Relaxed structures: Pm-3m NiAl(110) on P63/mmc InGaO3(0001)

8 cells of NiAl(110) on 10 of InGaO3(0001), with [2-21] along [4-510]; the film is strained by +2.8% and +0.7% in the plane and −0.4% along its normal. The learned potential PET-MAD placed the film on the substrate, for up to three pairs of terminations. DFT then relaxed up to 6 Å on each side of the interface, with the rest of the substrate held and the rest of the film rigid, and the same atoms of each slab alone.

The interface (48 Al, 30 Ga, 30 In, 48 Ni and 90 O atoms), relaxed in r2SCAN+rVV10:
246
Lattice="-1.6608 -8.6296 0 9.9645 -5.753 0 0 0 44.8" pbc="T T F"
O 1.264 -8.862 7.165
O 7.907 -8.862 7.165
O -0.396 -5.986 7.165
O 6.247 -5.986 7.165
O 4.586 -3.109 7.165
Ga 2.034 -10.335 7.866
Ga 8.677 -10.335 7.866
Ga 0.373 -7.459 7.866
Ga 7.016 -7.459 7.866
Ga 5.355 -4.582 7.866
O 1.704 -10.522 9.647
O 8.347 -10.522 9.647
O 0.043 -7.645 9.647
O 6.686 -7.645 9.647
O 5.026 -4.769 9.647
O 4.94 -10.571 9.73
O 3.28 -7.694 9.73
O 1.619 -4.818 9.73
O 8.262 -4.818 9.73
O -0.042 -1.941 9.73
In 6.601 -11.53 10.685
In 4.94 -8.653 10.685
In 3.279 -5.777 10.685
In 9.922 -5.777 10.685
In 1.618 -2.9 10.685
In 3.352 -11.488 10.841
In 1.691 -8.611 10.841
In 8.334 -8.611 10.841
In 0.03 -5.734 10.841
In 6.673 -5.734 10.841
O 8.314 -12.458 11.772
O 0.01 -9.581 11.772
O 3.31 -9.593 11.849
O 6.653 -9.581 11.772
O 1.65 -6.716 11.849
O 4.992 -6.705 11.772
O 8.293 -6.716 11.849
O -0.011 -3.84 11.849
O 3.332 -3.828 11.772
O 6.632 -3.84 11.849
Ga 8.304 -12.465 13.766
O 6.643 -11.506 13.766
Ga 3.321 -9.588 13.766
Ga 6.643 -9.588 13.766
O 1.661 -8.63 13.766
O 4.982 -8.63 13.766
O 8.304 -8.629 13.766
Ga 1.661 -6.712 13.766
Ga 4.982 -6.712 13.766
Ga 8.304 -6.712 13.766
O 0 -5.753 13.766
O 3.321 -5.753 13.766
O 6.643 -5.753 13.766
Ga 0 -3.835 13.766
Ga 3.322 -3.835 13.766
Ga 6.643 -3.835 13.766
O 1.661 -2.876 13.766
O 4.982 -2.877 13.766
Ga 1.661 -0.959 13.766
O 0 0 13.766
O 8.304 -12.465 15.721
O 3.321 -9.588 15.721
O 6.643 -9.588 15.721
O 1.661 -6.712 15.721
O 4.982 -6.712 15.721
O 8.304 -6.712 15.721
O 0 -3.835 15.721
O 3.322 -3.835 15.721
O 6.643 -3.835 15.721
O 1.661 -0.959 15.721
In 6.643 -11.506 16.773
In 1.661 -8.63 16.773
In 4.982 -8.63 16.773
In 8.304 -8.629 16.773
In 0 -5.753 16.773
In 3.321 -5.753 16.773
In 6.643 -5.753 16.773
In 1.661 -2.876 16.773
In 4.982 -2.877 16.773
In 0 0 16.773
O 4.982 -10.547 17.824
O 8.304 -10.547 17.824
O 0 -7.671 17.824
O 3.321 -7.671 17.824
O 6.643 -7.671 17.824
O 1.661 -4.794 17.824
O 4.982 -4.794 17.824
O 8.304 -4.794 17.824
O 0 -1.918 17.824
O 3.322 -1.918 17.824
O 6.643 -11.506 19.779
Ga 4.982 -10.547 19.779
Ga 8.304 -10.547 19.779
O 1.661 -8.63 19.779
O 4.982 -8.63 19.779
O 8.304 -8.629 19.779
Ga 0 -7.671 19.779
Ga 3.321 -7.671 19.779
Ga 6.643 -7.671 19.779
O 0 -5.753 19.779
O 3.321 -5.753 19.779
O 6.643 -5.753 19.779
Ga 1.661 -4.794 19.779
Ga 4.982 -4.794 19.779
Ga 8.304 -4.794 19.779
O 1.661 -2.876 19.779
O 4.982 -2.877 19.779
Ga 0 -1.918 19.779
Ga 3.322 -1.918 19.779
O 0 0 19.779
O 4.996 -10.523 21.732
O 0.023 -7.692 21.707
O 3.312 -7.661 21.692
O 8.25 -4.813 21.73
O 0.017 -2.009 21.721
O 8.313 -10.567 21.768
O 1.653 -10.512 21.811
O 6.675 -7.614 21.794
O 4.94 -4.854 21.773
O 1.683 -4.735 21.761
In 9.944 -5.754 22.477
In 4.977 -8.613 22.655
In 6.595 -11.556 22.834
In 3.364 -11.498 22.757
In 8.317 -8.667 22.766
In 1.653 -8.586 22.827
In 0.063 -5.76 22.754
In 3.309 -5.787 22.831
In 1.684 -2.879 22.838
In 6.59 -5.769 22.984
O 8.365 -12.481 23.778
O 1.653 -6.712 23.812
O 6.589 -3.845 23.782
O 6.681 -9.581 23.857
O 3.304 -9.357 23.923
O 8.47 -6.785 23.866
O 3.419 -3.758 23.913
O 1.368 -0.996 23.946
O 4.828 -6.924 24.023
O 0.067 -3.918 24.05
Ga -0.092 -1.049 25.122
Ga 3.723 -8.06 25.377
Ga 8.384 -12.165 25.601
Ga 6.684 -9.765 25.716
Ga 3.79 -3.64 25.732
O 6.559 -11.642 25.844
Al 0.281 -4.183 25.861
O 4.75 -9.643 26.111
O 7.87 -13.968 26.155
O 2.001 -4.514 26.175
O -0.21 -2.46 26.309
Al 5.891 -12.084 27.447
Al 3.634 -10.287 27.413
Ni 8.63 -10.858 27.538
Al 1.173 -8.912 27.541
Al 8.264 -8.357 27.531
Al 5.51 -6.559 27.474
Al 2.857 -5.325 27.562
Ni 5.205 -4.177 27.607
Ni 5.845 -8.921 27.69
Ni 3.278 -7.676 27.65
Ni 0.681 -6.56 27.709
Ni 7.796 -5.851 27.733
Ni 3.116 -2.639 27.746
Al -1.403 -7.795 27.784
Ni 0.737 -1.56 27.872
Ni 4.767 -11.104 29.425
Ni 7.193 -12.589 29.486
Al 7.094 -10.097 29.475
Ni 6.863 -7.553 29.521
Ni 2.393 -9.679 29.579
Al 4.554 -8.561 29.611
Al 2.032 -7.19 29.634
Al 9.138 -6.569 29.609
Ni 4.258 -6.046 29.564
Al -0.429 -5.812 29.648
Al 6.573 -5.031 29.575
Ni 1.83 -4.698 29.637
Ni -0.539 -3.345 29.567
Ni -0.146 -8.425 29.667
Al 4.145 -3.592 29.665
Al 1.754 -2.257 29.745
Al 8.464 -13.359 31.583
Al 5.99 -11.907 31.557
Ni 8.253 -10.843 31.591
Al 3.556 -10.472 31.59
Ni 5.828 -9.402 31.576
Al 1.072 -9.058 31.639
Al 8.091 -8.33 31.561
Ni 3.331 -7.96 31.636
Al 5.597 -6.874 31.579
Ni 0.774 -6.57 31.638
Ni 7.848 -5.814 31.568
Al 3.077 -5.453 31.622
Ni 5.37 -4.39 31.627
Al 0.596 -4.023 31.641
Ni 0.4 -1.49 31.64
Ni 2.927 -2.961 31.697
Ni 7.262 -12.629 33.631
Ni 4.771 -11.19 33.631
Al 7.054 -10.111 33.62
Ni 2.28 -9.752 33.631
Al 4.563 -8.673 33.62
Ni -0.211 -8.314 33.631
Ni 6.847 -7.595 33.631
Al 2.072 -7.234 33.62
Al 9.13 -6.515 33.62
Ni 4.356 -6.156 33.631
Al -0.419 -5.796 33.62
Al 6.639 -5.077 33.62
Ni 1.865 -4.718 33.631
Al 4.148 -3.639 33.62
Ni -0.627 -3.28 33.631
Al 1.657 -2.2 33.62
Al 6.017 -11.907 35.64
Ni 8.3 -10.828 35.586
Al 3.525 -10.469 35.64
Ni 5.809 -9.39 35.586
Al 1.034 -9.031 35.64
Al 8.092 -8.311 35.64
Ni 3.318 -7.952 35.586
Al -1.457 -7.592 35.64
Al 5.601 -6.873 35.64
Ni 0.826 -6.513 35.586
Ni 7.885 -5.794 35.586
Al 3.11 -5.435 35.64
Ni 5.394 -4.356 35.586
Al 0.619 -3.997 35.64
Ni 2.902 -2.918 35.586
Ni 0.411 -1.48 35.586
Ni 7.266 -12.621 37.55
Ni 4.775 -11.183 37.55
Ni 2.284 -9.745 37.55
Ni -0.208 -8.307 37.55
Ni 6.851 -7.587 37.55
Ni 4.36 -6.149 37.55
Ni 1.868 -4.711 37.55
Ni -0.623 -3.273 37.55
Al 7.056 -10.104 37.668
Al 4.565 -8.666 37.668
Al 2.074 -7.227 37.668
Al 9.132 -6.508 37.668
Al -0.417 -5.789 37.668
Al 6.641 -5.07 37.668
Al 4.15 -3.632 37.668
Al 1.659 -2.193 37.668

The strained slab of Pm-3m NiAl(110) alone (48 Al and 48 Ni atoms), relaxed in r2SCAN+rVV10:
96
Lattice="-1.6608 -8.6296 0 9.9645 -5.753 0 0 0 24" pbc="T T F"
Al 6.024 -11.923 6.892
Al 3.533 -10.485 6.893
Al 1.041 -9.046 6.892
Al 8.1 -8.327 6.892
Al -1.45 -7.608 6.892
Al 5.609 -6.889 6.892
Al 3.117 -5.451 6.893
Al 0.626 -4.013 6.892
Ni 8.307 -10.844 7.066
Ni 5.816 -9.406 7.066
Ni 3.325 -7.968 7.067
Ni 0.834 -6.529 7.067
Ni 7.892 -5.811 7.066
Ni 5.401 -4.372 7.067
Ni 2.909 -2.934 7.067
Ni 0.419 -1.496 7.066
Ni 7.269 -12.643 8.985
Ni 4.778 -11.205 8.985
Al 7.061 -10.126 8.966
Ni 2.287 -9.766 8.985
Al 4.57 -8.688 8.966
Ni -0.205 -8.328 8.985
Ni 6.854 -7.609 8.985
Al 2.079 -7.249 8.966
Al 9.137 -6.53 8.966
Ni 4.363 -6.171 8.985
Al -0.412 -5.811 8.966
Al 6.646 -5.092 8.966
Ni 1.871 -4.732 8.985
Al 4.155 -3.654 8.966
Ni -0.62 -3.294 8.985
Al 1.664 -2.215 8.966
Al 6.023 -11.924 10.988
Ni 8.306 -10.846 10.983
Al 3.532 -10.486 10.988
Ni 5.815 -9.407 10.983
Al 1.041 -9.048 10.988
Al 8.099 -8.329 10.988
Ni 3.324 -7.969 10.983
Al -1.45 -7.609 10.988
Al 5.608 -6.89 10.988
Ni 0.833 -6.531 10.983
Ni 7.891 -5.812 10.983
Al 3.117 -5.452 10.988
Ni 5.4 -4.374 10.983
Al 0.626 -4.014 10.988
Ni 2.909 -2.935 10.983
Ni 0.418 -1.497 10.983
Ni 7.269 -12.645 13.009
Ni 4.777 -11.206 13.009
Al 7.061 -10.127 12.998
Ni 2.286 -9.768 13.009
Al 4.569 -8.688 12.998
Ni -0.205 -8.33 13.009
Ni 6.853 -7.611 13.009
Al 2.078 -7.25 12.998
Al 9.136 -6.531 12.998
Ni 4.362 -6.172 13.009
Al -0.413 -5.812 12.998
Al 6.645 -5.093 12.998
Ni 1.871 -4.734 13.009
Al 4.154 -3.655 12.998
Ni -0.62 -3.296 13.009
Al 1.663 -2.216 12.998
Al 6.023 -11.923 15.018
Ni 8.306 -10.844 14.964
Al 3.532 -10.485 15.018
Ni 5.815 -9.406 14.964
Al 1.041 -9.046 15.018
Al 8.099 -8.327 15.018
Ni 3.324 -7.968 14.964
Al -1.45 -7.608 15.018
Al 5.608 -6.889 15.018
Ni 0.833 -6.529 14.964
Ni 7.891 -5.81 14.964
Al 3.117 -5.451 15.018
Ni 5.4 -4.372 14.964
Al 0.626 -4.013 15.018
Ni 2.909 -2.934 14.964
Ni 0.418 -1.495 14.964
Ni 7.272 -12.637 16.928
Ni 4.781 -11.199 16.928
Ni 2.29 -9.761 16.928
Ni -0.201 -8.322 16.928
Ni 6.857 -7.603 16.928
Ni 4.366 -6.165 16.928
Ni 1.875 -4.727 16.928
Ni -0.616 -3.288 16.928
Al 7.063 -10.12 17.046
Al 4.572 -8.681 17.046
Al 2.08 -7.243 17.046
Al 9.139 -6.524 17.046
Al -0.411 -5.805 17.046
Al 6.648 -5.086 17.046
Al 4.157 -3.647 17.046
Al 1.665 -2.209 17.046
